Relaxed structures from a DFT study of the aqueous cleavage of the Ge-H bond of GeH(GeH3)2-H (a cluster model of germanium) by OH⁻; 2 further explicit waters

They can include metastable forms and fragments. Learned potentials proposed many of the starting structures.

The reactants' complex (3 Ge, 13 H and 3 O atoms, charge -1, singlet), relaxed in B3LYP-D4 in a continuum of water:
19
pbc="F F F"
Ge -1.771 -0.808 0.375
Ge -0.534 1.206 0.961
Ge -0.669 2.843 -0.837
H 0.95 0.88 1.242
O 1.917 -1.856 1.999
O 1.653 -0.408 -1.964
O 1.503 -2.505 -0.461
H -1.449 -1.981 1.324
H -1.459 -1.243 -1.07
H -3.286 -0.52 0.467
H -1.121 1.81 2.257
H 0.154 4.11 -0.52
H -0.131 2.237 -2.151
H -2.134 3.266 -1.072
H 1.576 -0.953 2.082
H 1.554 -1.235 -1.362
H 0.899 0.158 -1.746
H 0.62 -2.893 -0.545
H 1.727 -2.111 1.02

The products' complex (3 Ge, 13 H and 3 O atoms, charge -1, singlet), relaxed in B3LYP-D4 in a continuum of water:
19
pbc="F F F"
Ge 0.92 0.962 2.087
Ge 1.268 -0.037 -0.126
Ge 0.619 -2.402 -0.074
H -2.206 -0.083 0.409
O -1.306 -0.608 -2.743
O 0.359 0.842 -1.37
O -0.939 2.922 -0.508
H 1.906 0.391 3.134
H 1.117 2.498 2.06
H -0.509 0.698 2.615
H 2.795 0.03 -0.443
H 0.594 -3.02 -1.493
H 1.597 -3.245 0.779
H -0.792 -2.594 0.527
H -0.959 -1.511 -2.714
H -2.94 -0.111 0.603
H -0.643 -0.06 -2.195
H -0.418 2.105 -0.826
H -0.462 3.223 0.279

An intermediate (3 Ge, 13 H and 3 O atoms, charge -1, singlet), relaxed in B3LYP-D4 in a continuum of water:
19
pbc="F F F"
Ge -0.268 0.876 1.295
Ge 0.722 -0.491 -0.448
Ge 3.233 -0.131 1.154
H 0.994 -1.979 -0.157
O -0.818 -0.731 -1.619
O -2.949 -1.648 0.122
O -1.656 1.694 -2.371
H -1.792 1.091 1.089
H 0.4 2.267 1.336
H -0.073 0.213 2.675
H 1.57 0.158 -1.553
H 3.915 1.29 1.403
H 3.407 -0.674 2.644
H 4.528 -0.844 0.552
H -1.562 -1.1 -1.103
H -2.936 -0.874 0.708
H -3.83 -1.629 -0.281
H -1.541 1.734 -3.331
H -1.345 0.777 -2.114

An intermediate (3 Ge, 13 H and 3 O atoms, charge -1, singlet), relaxed in B3LYP-D4 in a continuum of water:
19
pbc="F F F"
Ge -2.364 -1.221 -0.699
Ge -0.583 0.315 -1.364
Ge -0.429 2.242 0.132
H 0.834 -2.318 0.337
O 1.006 -0.593 -1.371
O 2.91 0.637 0.242
O 1.39 -0.779 2.192
H -2.371 -1.424 0.828
H -3.732 -0.629 -1.108
H -2.207 -2.595 -1.383
H -0.75 0.775 -2.831
H -1.733 3.067 0.038
H -0.262 1.784 1.595
H 0.751 3.166 -0.232
H 0.954 -1.342 -0.671
H 2.515 0.233 1.044
H 2.311 0.293 -0.462
H 0.626 -0.186 2.266
H 1.134 -1.424 1.448
